Relaxed structures: Fd-3m MgRh2O4(100) on Fm-3m MgS(100)

2 cells of MgRh2O4(100) on 5 of MgS(100), with [010] along [01-3]; the film is strained by −3.9% and −3.9% in the plane and +4.5% along its normal. The learned potential PET-MAD placed the film on the substrate, for up to three pairs of terminations. DFT then relaxed up to 6 Å on each side of the interface, with the rest of the substrate held and the rest of the film rigid, and the same atoms of each slab alone.

The interface (57 Mg, 88 O, 44 Rh and 35 S atoms), relaxed in r2SCAN+rVV10:
224
Lattice="3.6629 7.3259 0 -7.3259 3.6629 0 0 0 56" pbc="T T F"
S -1.833 1.828 6.833
S -5.496 5.491 6.833
S -1.833 5.491 6.833
S 1.83 5.491 6.833
S -1.833 9.153 6.833
Mg -3.666 3.662 7.017
Mg -0.003 3.662 7.017
Mg -3.666 7.325 7.017
Mg -0.003 7.325 7.017
Mg 3.66 7.325 7.017
Mg -1.832 1.831 9.445
Mg -5.495 5.494 9.445
Mg -1.832 5.494 9.445
Mg 1.831 5.494 9.445
Mg -1.832 9.156 9.445
S -3.664 3.66 9.524
S -0.001 3.66 9.524
S -3.664 7.323 9.524
S -0.001 7.323 9.524
S -3.664 10.986 9.524
Mg 0 0 12.088
S -1.832 1.831 12.088
Mg -3.663 3.663 12.088
Mg 0 3.663 12.088
S -5.494 5.494 12.088
S -1.832 5.494 12.088
S 1.831 5.494 12.088
Mg -3.663 7.326 12.088
Mg 0 7.326 12.088
S -1.832 9.157 12.088
S 0 0 14.678
Mg -1.832 1.831 14.678
S -3.663 3.663 14.678
S 0 3.663 14.678
Mg -5.494 5.494 14.678
Mg -1.832 5.494 14.678
Mg 1.831 5.494 14.678
S -3.663 7.326 14.678
S 0 7.326 14.678
Mg -1.832 9.157 14.678
Mg 0 0 17.268
S -1.832 1.831 17.268
Mg -3.663 3.663 17.268
Mg 0 3.663 17.268
S -5.494 5.494 17.268
S -1.832 5.494 17.268
S 1.831 5.494 17.268
Mg -3.663 7.326 17.268
Mg 0 7.326 17.268
S -1.832 9.157 17.268
S 0.018 3.705 19.831
Mg 1.907 5.513 19.834
S -0.034 7.301 19.822
Mg -1.837 9.153 19.835
Mg -1.84 1.83 19.912
S -3.687 3.63 19.879
S -7.295 3.656 19.888
Mg -1.864 5.45 19.865
Mg -5.474 5.497 19.855
S -3.611 7.342 19.932
Mg 0.047 3.62 22.334
S -5.493 5.512 22.34
Mg 0.018 7.354 22.299
S -1.926 1.873 22.429
S 1.828 5.675 22.416
S -1.831 5.502 22.539
Mg -0.007 0.287 22.603
Mg -3.839 3.655 22.566
Mg -3.701 7.228 22.699
S -1.725 8.964 22.946
O -0.128 3.709 24.247
Rh 2.833 5.768 24.505
O -4.474 7.55 24.497
O -7.078 3.652 24.582
O -3.714 3.804 24.599
Rh -1.838 4.363 24.588
Mg -0.598 9.171 25.33
Mg 1.258 3.41 25.521
O -1.268 1.033 26.508
Rh -6.791 3.862 26.534
Rh -3.925 4.676 26.543
O -4.025 9.39 26.516
O -2.077 3.866 26.576
Rh -1.243 5.67 26.603
O -3.014 6.414 26.626
Rh 1.514 6.594 26.556
O -0.333 7.558 26.64
O -5.753 5.591 26.717
O -4.965 2.943 26.778
O 0.601 4.791 26.797
Mg -3.466 7.949 27.701
Mg -1.614 2.413 27.769
O -6.694 3.936 28.593
O -4.01 4.823 28.569
O 1.45 6.696 28.616
O -1.146 5.804 28.654
Rh -4.905 3.007 28.801
Rh 0.624 4.847 28.814
Rh -5.79 5.741 28.781
Rh -0.317 7.617 28.772
O -3.103 2.105 28.995
O -0.237 3.026 29.004
O -4.913 7.563 28.984
O -2.114 8.527 28.998
Mg -2.601 5.296 29.894
Mg 2.897 7.124 29.899
O -4.865 2.978 30.857
O 0.629 4.809 30.857
O -5.801 5.799 30.859
O -0.307 7.631 30.859
Rh -3.044 2.099 31.027
Rh -0.298 3.015 31.029
Rh -4.876 7.593 31.027
Rh -2.129 8.509 31.029
O -1.222 1.22 31.199
O -2.12 3.894 31.199
O -3.054 6.715 31.199
O -3.952 9.389 31.199
Mg -5.333 4.386 32.141
Mg 0.161 6.218 32.141
O -3.009 2.111 33.084
O -0.338 3.008 33.084
O -4.841 7.605 33.084
O -2.169 8.502 33.084
Rh -1.214 1.186 33.254
Rh -2.131 3.932 33.255
Rh -3.045 6.68 33.254
Rh -3.962 9.427 33.255
O -6.746 3.923 33.425
O -3.924 4.858 33.426
O -1.251 5.755 33.425
O 1.57 6.69 33.426
Mg 1.076 3.473 34.368
Mg -0.756 8.967 34.368
O -1.202 1.146 35.31
O -2.138 3.968 35.312
O -3.034 6.64 35.31
O -3.97 9.462 35.312
Rh -6.707 3.93 35.48
Rh -3.96 4.846 35.482
Rh -1.213 5.762 35.48
Rh 1.534 6.678 35.482
O -4.885 3.052 35.652
O 0.609 4.883 35.652
O -5.783 5.726 35.652
O -0.289 7.558 35.652
Mg -1.671 2.555 36.594
Mg -3.502 8.049 36.594
O -6.672 3.942 37.537
O -4.001 4.84 37.537
O -1.178 5.774 37.537
O 1.494 6.671 37.537
Rh -4.876 3.017 37.707
Rh 0.618 4.849 37.707
Rh -5.793 5.764 37.708
Rh -0.299 7.595 37.708
O -3.083 2.092 37.878
O -0.261 3.027 37.879
O -4.914 7.586 37.878
O -2.093 8.521 37.879
Mg -2.587 5.304 38.821
Mg 2.907 7.136 38.821
O -4.865 2.978 39.763
O 0.629 4.809 39.763
O -5.801 5.799 39.765
O -0.307 7.631 39.765
Rh -3.044 2.099 39.933
Rh -0.298 3.015 39.935
Rh -4.876 7.593 39.933
Rh -2.129 8.509 39.935
O -1.222 1.22 40.105
O -2.12 3.894 40.105
O -3.054 6.715 40.105
O -3.952 9.389 40.105
Mg -5.333 4.386 41.047
Mg 0.161 6.218 41.047
O -3.009 2.111 41.99
O -0.338 3.008 41.99
O -4.841 7.605 41.99
O -2.169 8.502 41.99
Rh -1.214 1.186 42.16
Rh -2.131 3.932 42.161
Rh -3.045 6.68 42.16
Rh -3.962 9.427 42.161
O -6.746 3.923 42.331
O -3.924 4.858 42.332
O -1.251 5.755 42.331
O 1.57 6.69 42.332
Mg 1.069 3.448 43.282
Mg -0.763 8.943 43.282
O -1.187 1.143 44.209
O -2.128 3.963 44.194
O -3.019 6.638 44.209
O -3.96 9.457 44.194
Rh -6.689 3.922 44.363
Rh -3.938 4.845 44.432
Rh -1.195 5.753 44.363
Rh 1.556 6.676 44.432
O -4.854 3.07 44.543
O 0.641 4.902 44.543
O -5.73 5.723 44.569
O -0.235 7.554 44.569
Mg -1.916 2.489 45.466
Mg -3.747 7.984 45.466
O -6.744 3.824 46.351
O -1.249 5.656 46.351
O -0.341 2.974 46.537
O -2.172 8.468 46.537
Rh -4.945 2.904 46.615
Rh 0.549 4.735 46.615
O -4.061 4.779 46.574
O 1.434 6.611 46.574
Rh -5.936 5.657 46.656
Rh -0.442 7.488 46.656
O -3.212 1.947 46.793
O -5.043 7.441 46.793
Mg -2.556 5.578 47.82
Mg 2.939 7.41 47.82
Rh -0.725 3.267 48.443
Rh -2.556 8.762 48.443
O 0.478 1.739 48.456
O -1.354 7.234 48.456
O -1.954 4.318 49.19
O -3.785 9.813 49.19

The strained slab of Fd-3m MgRh2O4(100) alone (22 Mg, 88 O and 44 Rh atoms), relaxed in r2SCAN+rVV10:
154
Lattice="3.6629 7.3259 0 -7.3259 3.6629 0 0 0 38.4" pbc="T T F"
O -3.263 2.369 6.746
O -5.094 7.864 6.746
Rh -2.126 3.738 7.135
Rh -3.957 9.234 7.135
O -6.538 3.445 7.286
O -1.042 5.275 7.287
Mg 1.037 3.475 8.047
Mg -0.794 8.968 8.048
O -1.065 1.048 9.104
Rh -6.624 3.881 9.142
O -2.06 3.897 9.105
Rh -1.129 5.712 9.142
O -2.896 6.542 9.104
O -3.891 9.391 9.106
Rh -3.83 4.808 9.178
Rh 1.665 6.639 9.179
O -5.707 5.69 9.285
O -0.212 7.521 9.286
O -4.804 3.001 9.4
O 0.691 4.832 9.4
Mg -1.585 2.435 10.334
Mg -3.417 7.929 10.333
O -6.627 3.977 11.242
O -3.973 4.853 11.2
O -1.133 5.808 11.243
O 1.522 6.685 11.201
Rh -4.837 3.031 11.417
Rh 0.658 4.862 11.417
Rh -5.75 5.78 11.385
Rh -0.256 7.611 11.385
O -3.037 2.107 11.595
O -0.21 3.048 11.597
O -4.869 7.601 11.595
O -2.042 8.542 11.597
Mg -2.541 5.315 12.513
Mg 2.954 7.146 12.513
O -4.829 2.991 13.464
O 0.666 4.823 13.464
O -5.765 5.813 13.466
O -0.27 7.644 13.466
Rh -3.008 2.112 13.633
Rh -0.261 3.029 13.636
Rh -4.84 7.607 13.633
Rh -2.093 8.523 13.636
O -1.186 1.234 13.805
O -2.084 3.908 13.806
O -3.018 6.729 13.805
O -3.916 9.403 13.806
Mg -5.297 4.4 14.748
Mg 0.197 6.232 14.748
O -2.973 2.124 15.69
O -0.301 3.022 15.691
O -4.805 7.619 15.69
O -2.133 8.516 15.691
Rh -1.177 1.2 15.861
Rh -2.094 3.946 15.862
Rh -3.009 6.694 15.861
Rh -3.926 9.441 15.862
O -6.71 3.937 16.032
O -3.888 4.872 16.032
O -1.215 5.769 16.032
O 1.606 6.704 16.032
Mg 1.112 3.487 16.975
Mg -0.72 8.981 16.975
O -1.166 1.16 17.917
O -2.102 3.982 17.918
O -2.997 6.654 17.917
O -3.933 9.476 17.918
Rh -6.671 3.944 18.086
Rh -3.924 4.86 18.088
Rh -1.177 5.776 18.086
Rh 1.57 6.691 18.088
O -4.849 3.066 18.258
O 0.646 4.897 18.258
O -5.747 5.74 18.259
O -0.253 7.571 18.259
Mg -1.634 2.569 19.201
Mg -3.466 8.063 19.201
O -6.636 3.956 20.143
O -3.964 4.853 20.144
O -1.142 5.787 20.143
O 1.53 6.685 20.144
Rh -4.84 3.031 20.314
Rh 0.654 4.863 20.314
Rh -5.757 5.778 20.315
Rh -0.263 7.609 20.315
O -3.046 2.106 20.485
O -0.225 3.041 20.485
O -4.878 7.6 20.485
O -2.057 8.535 20.485
Mg -2.551 5.318 21.428
Mg 2.943 7.15 21.428
O -4.829 2.991 22.37
O 0.666 4.823 22.37
O -5.765 5.813 22.371
O -0.27 7.644 22.371
Rh -3.008 2.112 22.539
Rh -0.261 3.029 22.541
Rh -4.84 7.607 22.539
Rh -2.093 8.523 22.541
O -1.186 1.234 22.711
O -2.084 3.908 22.711
O -3.018 6.729 22.711
O -3.916 9.403 22.711
Mg -5.297 4.4 23.654
Mg 0.197 6.232 23.654
O -2.973 2.124 24.596
O -0.301 3.022 24.597
O -4.805 7.619 24.596
O -2.133 8.516 24.597
Rh -1.177 1.2 24.767
Rh -2.094 3.946 24.768
Rh -3.009 6.694 24.767
Rh -3.926 9.441 24.768
O -6.71 3.937 24.938
O -3.888 4.872 24.938
O -1.215 5.769 24.938
O 1.606 6.704 24.938
Mg 1.105 3.462 25.889
Mg -0.727 8.957 25.889
O -1.151 1.157 26.816
O -2.092 3.977 26.8
O -2.982 6.652 26.816
O -3.924 9.471 26.8
Rh -6.653 3.936 26.969
Rh -3.902 4.859 27.039
Rh -1.158 5.767 26.969
Rh 1.592 6.69 27.039
O -4.817 3.084 27.15
O 0.677 4.916 27.15
O -5.694 5.737 27.175
O -0.199 7.568 27.175
Mg -1.88 2.503 28.073
Mg -3.711 7.998 28.073
O -6.708 3.838 28.958
O -1.213 5.67 28.958
O -0.304 2.988 29.144
O -2.136 8.482 29.144
Rh -4.909 2.918 29.222
Rh 0.585 4.749 29.222
O -4.024 4.793 29.181
O 1.47 6.625 29.181
Rh -5.9 5.671 29.262
Rh -0.406 7.502 29.262
O -3.176 1.961 29.399
O -5.007 7.455 29.399
Mg -2.519 5.592 30.426
Mg 2.975 7.424 30.426
Rh -0.688 3.281 31.05
Rh -2.52 8.776 31.05
O 0.514 1.753 31.062
O -1.317 7.247 31.062
O -1.918 4.332 31.797
O -3.749 9.826 31.797

The interface (57 Mg, 88 O, 44 Rh and 35 S atoms), relaxed in r2SCAN+rVV10:
224
Lattice="3.6629 7.3259 0 -7.3259 3.6629 0 0 0 56" pbc="T T F"
S -1.833 1.828 6.854
S -5.496 5.491 6.854
S -1.833 5.491 6.854
S 1.83 5.491 6.854
S -1.833 9.153 6.854
Mg -3.666 3.662 7.038
Mg -0.003 3.662 7.038
Mg -3.666 7.325 7.038
Mg -0.003 7.325 7.038
Mg 3.66 7.325 7.038
Mg -1.832 1.831 9.465
S -3.664 3.66 9.545
S -0.001 3.66 9.545
Mg -5.495 5.494 9.465
Mg -1.832 5.494 9.465
Mg 1.831 5.494 9.465
S -3.664 7.323 9.545
S -0.001 7.323 9.545
Mg -1.832 9.156 9.465
S -3.664 10.986 9.545
Mg 0 0 12.109
S -1.832 1.831 12.109
Mg -3.663 3.663 12.109
Mg 0 3.663 12.109
S -5.494 5.494 12.109
S -1.832 5.494 12.109
S 1.831 5.494 12.109
Mg -3.663 7.326 12.109
Mg 0 7.326 12.109
S -1.832 9.157 12.109
S 0 0 14.699
Mg -1.832 1.831 14.699
S -3.663 3.663 14.699
S 0 3.663 14.699
Mg -5.494 5.494 14.699
Mg -1.832 5.494 14.699
Mg 1.831 5.494 14.699
S -3.663 7.326 14.699
S 0 7.326 14.699
Mg -1.832 9.157 14.699
Mg 0 0 17.289
S -1.832 1.831 17.289
Mg -3.663 3.663 17.289
Mg 0 3.663 17.289
S -5.494 5.494 17.289
S -1.832 5.494 17.289
S 1.831 5.494 17.289
Mg -3.663 7.326 17.289
Mg 0 7.326 17.289
S -1.832 9.157 17.289
Mg 1.835 5.469 19.841
Mg -1.808 9.153 19.809
S -3.652 3.668 19.891
S -0.024 3.7 19.888
Mg -5.524 5.493 19.887
Mg -1.843 5.534 19.909
S -3.663 7.336 19.889
S 0.022 7.291 19.913
S -3.679 10.949 19.891
Mg -1.825 1.803 19.95
S -1.849 9.018 22.34
Mg -0.217 3.661 22.438
S -5.567 5.516 22.381
S -1.821 1.84 22.515
Mg -3.686 3.677 22.453
Mg -7.221 3.661 22.575
S -1.922 5.56 22.603
S 1.9 5.556 22.572
Mg -3.724 7.198 22.578
Mg 0.093 7.413 22.64
O -6.439 3.358 24.39
O -0.23 4.342 24.351
Rh 1.607 4.369 24.511
Rh -1.332 9.382 24.524
O -4.217 6.913 24.618
O -0.131 7.772 24.654
Mg -1.056 5.971 25.283
Mg 0.452 0.937 25.716
O -1.807 2.684 26.449
Rh -3.504 3.712 26.537
O 1.202 3.654 26.501
Rh 0.856 8.273 26.523
O -0.848 9.355 26.514
Rh -4.262 6.535 26.562
O -2.488 5.543 26.7
Rh 1.979 5.526 26.654
O -3.578 8.348 26.68
O -5.261 4.731 26.789
O 0.146 6.407 26.844
O 2.712 7.423 26.765
Mg -0.387 3.346 27.66
Mg -2.166 8.838 27.825
O -3.476 3.843 28.593
O -4.347 6.472 28.625
O 1.071 8.36 28.583
O 2.002 5.693 28.712
Rh -5.307 4.723 28.814
Rh -2.533 5.606 28.793
Rh 0.18 6.532 28.845
Rh 2.889 7.491 28.815
O 0.195 1.952 28.988
O -0.721 4.732 29.021
O -1.632 7.404 29.025
O -2.615 10.281 29.033
Mg -3.021 2.428 29.917
Mg -4.846 7.88 29.922
O -5.353 4.712 30.882
O -2.534 5.656 30.884
O 0.141 6.543 30.882
O 2.96 7.488 30.884
Rh 0.177 1.978 31.052
Rh -0.738 4.725 31.054
Rh -1.654 7.473 31.052
Rh -2.57 10.22 31.054
O -1.619 2.909 31.224
O 1.06 3.795 31.224
O -3.45 8.403 31.224
O -0.772 9.29 31.224
Mg -3.945 5.183 32.166
Mg 1.549 7.014 32.166
O 0.166 2.013 33.109
O -0.719 4.689 33.109
O -1.666 7.508 33.109
O -2.551 10.184 33.109
Rh -1.651 2.895 33.28
Rh 1.096 3.81 33.281
Rh -3.483 8.39 33.28
Rh -0.735 9.304 33.281
O -3.468 3.775 33.45
O 2.026 5.606 33.45
O -4.413 6.593 33.451
O 1.082 8.425 33.451
Mg -6.69 4.267 34.393
Mg -1.195 6.099 34.393
O -1.69 2.881 35.335
O 1.129 3.825 35.337
O -3.522 8.375 35.335
O -0.703 9.319 35.337
Rh -3.486 3.81 35.505
Rh 2.009 5.641 35.505
Rh -4.401 6.557 35.507
Rh 1.093 8.388 35.507
O -5.282 4.741 35.677
O -2.603 5.627 35.677
O 0.213 6.572 35.677
O 2.891 7.458 35.677
Mg -0.282 3.351 36.619
Mg -2.114 8.845 36.619
O -3.497 3.845 37.562
O 1.997 5.676 37.562
O -4.382 6.521 37.562
O 1.112 8.352 37.562
Rh -5.314 4.727 37.733
Rh -2.567 5.641 37.733
Rh 0.18 6.558 37.733
Rh 2.928 7.473 37.733
O 0.195 1.944 37.903
O -0.75 4.762 37.904
O -1.637 7.438 37.903
O -2.581 10.256 37.904
Mg -3.027 2.436 38.846
Mg -4.858 7.93 38.846
O -5.353 4.712 39.788
O -2.534 5.656 39.79
O 0.141 6.543 39.788
O 2.96 7.488 39.79
Rh 0.177 1.978 39.958
Rh -0.738 4.725 39.96
Rh -1.654 7.473 39.958
Rh -2.57 10.22 39.96
O -1.619 2.909 40.13
O 1.06 3.795 40.13
O -3.45 8.403 40.13
O -0.772 9.29 40.13
Mg -3.945 5.183 41.072
Mg 1.549 7.014 41.072
O 0.166 2.013 42.015
O -0.719 4.689 42.015
O -1.666 7.508 42.015
O -2.551 10.184 42.015
Rh -1.651 2.895 42.185
Rh 1.096 3.81 42.186
Rh -3.483 8.39 42.185
Rh -0.735 9.304 42.186
O -3.468 3.775 42.356
O 2.026 5.606 42.356
O -4.413 6.593 42.357
O 1.082 8.425 42.357
Mg -6.672 4.267 43.303
Mg -1.178 6.098 43.303
O -1.681 2.887 44.222
O 1.14 3.827 44.234
O -3.512 8.381 44.222
O -0.691 9.322 44.234
Rh -3.477 3.813 44.401
Rh 2.018 5.645 44.401
Rh -4.394 6.563 44.433
Rh 1.1 8.394 44.433
O -5.265 4.758 44.564
O -2.621 5.637 44.564
O 0.229 6.589 44.564
O 2.873 7.468 44.564
Mg -0.234 3.205 45.496
Mg -2.065 8.7 45.496
O -3.419 3.793 46.424
O 2.076 5.624 46.424
O -4.314 6.469 46.543
O 1.18 8.3 46.543
Rh -2.465 5.591 46.641
Rh 3.03 7.422 46.641
O 0.282 1.851 46.748
Rh -5.258 4.657 46.671
O -0.699 4.703 46.688
Rh 0.237 6.488 46.671
O -1.55 7.345 46.748
O -2.531 10.197 46.688
Mg -3.074 2.419 47.757
Mg -4.905 7.913 47.757
O -5.265 4.15 48.544
O 0.229 5.981 48.544
Rh -0.977 4.558 48.659
Rh -2.808 10.053 48.659
O -2.062 3.194 49.174
O -3.893 8.688 49.174

The strained slab of Fd-3m MgRh2O4(100) alone (22 Mg, 88 O and 44 Rh atoms), relaxed in r2SCAN+rVV10:
154
Lattice="3.6629 7.3259 0 -7.3259 3.6629 0 0 0 38.4" pbc="T T F"
O -5.848 3.274 6.684
O -0.568 4.798 6.787
Rh 0.818 3.704 7.174
Rh -4.475 2.305 7.303
O -4.908 6.381 7.297
O -0.057 7.865 7.282
Mg -1.152 6.22 7.963
Mg -6.732 4.311 8.079
O -1.868 2.708 9.129
O 1.037 3.71 9.139
Rh -4.457 6.477 9.147
O -3.642 8.257 9.075
Rh 0.901 8.268 9.139
Rh -3.555 3.693 9.228
Rh 1.926 5.493 9.185
O -0.826 9.267 9.211
O -2.642 5.565 9.272
O 2.774 7.385 9.266
O -5.358 4.666 9.427
O 0.122 6.423 9.444
Mg -0.466 3.275 10.331
Mg -2.325 8.752 10.382
O 2.001 5.654 11.206
O 1.119 8.322 11.189
O -3.491 3.864 11.276
O -4.365 6.498 11.255
Rh -5.327 4.711 11.442
Rh -2.562 5.625 11.396
Rh 0.177 6.518 11.435
Rh 2.911 7.445 11.381
O 0.171 1.907 11.603
O -0.748 4.73 11.616
O -1.626 7.411 11.613
O -2.597 10.238 11.614
Mg -3.04 2.39 12.521
Mg -4.88 7.89 12.532
O -5.368 4.692 13.479
O -2.549 5.636 13.48
O 0.127 6.523 13.479
O 2.946 7.468 13.48
Rh 0.163 1.958 13.648
Rh -1.669 7.453 13.648
Rh -0.753 4.705 13.65
Rh -2.584 10.2 13.65
O -1.633 2.889 13.82
O 1.045 3.775 13.82
O -3.465 8.383 13.82
O -0.786 9.269 13.82
Mg -3.959 5.162 14.762
Mg 1.535 6.994 14.762
O 0.151 1.993 15.705
O -0.734 4.669 15.706
O -1.68 7.488 15.705
O -2.565 10.164 15.706
Rh -1.666 2.875 15.876
Rh 1.082 3.79 15.877
Rh -3.497 8.37 15.876
Rh -0.75 9.284 15.877
O -3.482 3.755 16.047
O 2.012 5.587 16.047
O -4.427 6.573 16.047
O 1.067 8.405 16.047
Mg -6.704 4.247 16.99
Mg -1.21 6.079 16.99
O -1.705 2.861 17.931
O 1.114 3.805 17.933
O -3.536 8.355 17.931
O -0.717 9.299 17.933
Rh -3.5 3.79 18.101
Rh 1.994 5.621 18.101
Rh -4.415 6.537 18.103
Rh 1.079 8.368 18.103
O -5.296 4.721 18.273
O -2.618 5.606 18.273
O 0.199 6.552 18.273
O 2.877 7.438 18.273
Mg -0.296 3.331 19.215
Mg -2.128 8.825 19.215
O -3.512 3.825 20.158
O 1.983 5.656 20.158
O -4.397 6.501 20.159
O 1.098 8.332 20.159
Rh -5.329 4.707 20.329
Rh -2.581 5.621 20.33
Rh 0.166 6.538 20.329
Rh 2.913 7.453 20.33
O 0.181 1.924 20.5
O -0.764 4.742 20.5
O -1.651 7.418 20.5
O -2.596 10.236 20.5
Mg -3.041 2.416 21.442
Mg -4.873 7.91 21.442
O -5.368 4.692 22.384
O -2.549 5.636 22.386
O 0.127 6.523 22.384
O 2.946 7.468 22.386
Rh 0.163 1.958 22.554
Rh -0.753 4.705 22.556
Rh -1.669 7.453 22.554
Rh -2.584 10.2 22.556
O -1.633 2.889 22.726
O 1.045 3.775 22.726
O -3.465 8.383 22.726
O -0.786 9.269 22.726
Mg -3.959 5.162 23.668
Mg 1.535 6.994 23.668
O 0.151 1.993 24.611
O -0.734 4.669 24.612
O -1.68 7.488 24.611
O -2.565 10.164 24.612
Rh -1.666 2.875 24.782
Rh 1.082 3.79 24.783
Rh -3.497 8.37 24.782
Rh -0.75 9.284 24.783
O -3.482 3.755 24.952
O 2.012 5.587 24.952
O -4.427 6.573 24.953
O 1.067 8.405 24.953
Mg -6.687 4.247 25.9
Mg -1.192 6.078 25.9
O -1.695 2.867 26.818
O 1.126 3.807 26.83
O -3.526 8.361 26.818
O -0.706 9.302 26.83
Rh -3.491 3.793 26.997
Rh 2.003 5.625 26.997
Rh -4.409 6.543 27.029
Rh 1.086 8.374 27.029
O -5.28 4.738 27.16
O -2.636 5.617 27.16
O 0.215 6.569 27.16
O 2.859 7.449 27.16
Mg -0.248 3.185 28.092
Mg -2.08 8.68 28.092
O -3.433 3.773 29.02
O 2.061 5.604 29.02
O -4.329 6.449 29.139
O 1.166 8.28 29.139
Rh -2.479 5.571 29.237
Rh 3.015 7.402 29.237
O 0.267 1.831 29.344
Rh -5.272 4.637 29.267
O -0.714 4.683 29.284
Rh 0.222 6.468 29.267
O -1.564 7.325 29.344
O -2.545 10.177 29.284
Mg -3.088 2.399 30.354
Mg -4.92 7.894 30.354
O -5.279 4.13 31.14
O 0.215 5.961 31.14
Rh -0.991 4.538 31.255
Rh -2.822 10.033 31.255
O -2.076 3.174 31.77
O -3.908 8.668 31.77
